Relaxed point defects in Sr3Te2Sb2MgCd (P3m1)

Each is one defect in a periodic cell, named by the atoms that it adds and removes. Nearby atoms may have rearranged, and its site needn't be the most stable one. Unless it was free, the lattice is the bulk crystal's, which may come from another functional.

One Te vacancy (Cd7Mg7Sb14Sr21Te13), relaxed in r2SCAN+rVV10:
62
Lattice="-9.3513 -8.0984 0 21.0404 4.0492 0 9.3513 8.0984 15.8964" pbc="T T T"
Te -7.014 -6.748 1.998
Te -0.002 -2.683 1.985
Te 4.676 -2.699 1.995
Te 9.352 -2.699 1.998
Te 7.029 1.343 1.985
Te 11.689 1.349 1.998
Te 16.352 1.339 1.985
Sr -2.338 -4.049 4
Sr 2.334 -4.046 4.006
Sr 4.68 0.001 4.006
Sr 9.353 0.001 4.012
Sr 14.027 -0.002 4.012
Sr 16.364 4.045 4.006
Sr 21.039 4.05 4.012
Sb 2.337 -1.35 6.007
Sb 7.013 -1.349 6.007
Sb 11.689 -1.35 6.014
Sb 4.68 2.698 6.009
Sb 9.35 2.704 6.009
Sb 14.028 2.699 6.007
Sb 18.699 2.696 6.009
Mg -0.002 -2.697 6.968
Mg 2.342 1.349 6.958
Mg 16.363 1.347 6.968
Mg 7.017 1.35 6.968
Mg 11.687 1.353 6.958
Mg 14.027 5.399 6.961
Mg 18.7 5.396 6.958
Cd 2.336 -1.349 8.936
Cd 7.015 -1.348 8.936
Cd 4.689 2.69 8.941
Cd 9.353 2.716 8.941
Cd 14.028 2.698 8.936
Cd 18.687 2.692 8.941
Cd 21.04 6.749 8.947
Sb 2.344 1.349 9.885
Sb 7.031 1.345 9.899
Sb 16.351 1.337 9.899
Sb 11.687 1.356 9.885
Sb 9.347 5.417 9.899
Sb 14.027 5.399 9.883
Sb 18.699 5.394 9.885
Sr 4.684 0.002 11.873
Sr 7.013 4.049 11.877
Sr 16.362 4.041 11.873
Sr 11.683 4.056 11.873
Sr 21.042 4.094 11.884
Sr 18.741 8.074 11.884
Sr 23.338 8.077 11.884
Te 4.656 2.703 13.881
Te 9.358 2.681 13.881
Te 14.015 2.685 13.88
Te 16.383 6.746 13.88
Te 11.682 6.766 13.88
Te 28.067 10.813 13.881
Sr 7.013 4.049 15.883
Sr 16.364 4.045 15.887
Sr 11.686 4.053 15.887
Sr 21.042 4.081 15.882
Sr 14.031 8.1 15.887
Sr 18.73 8.081 15.882
Sr 23.35 8.083 15.882
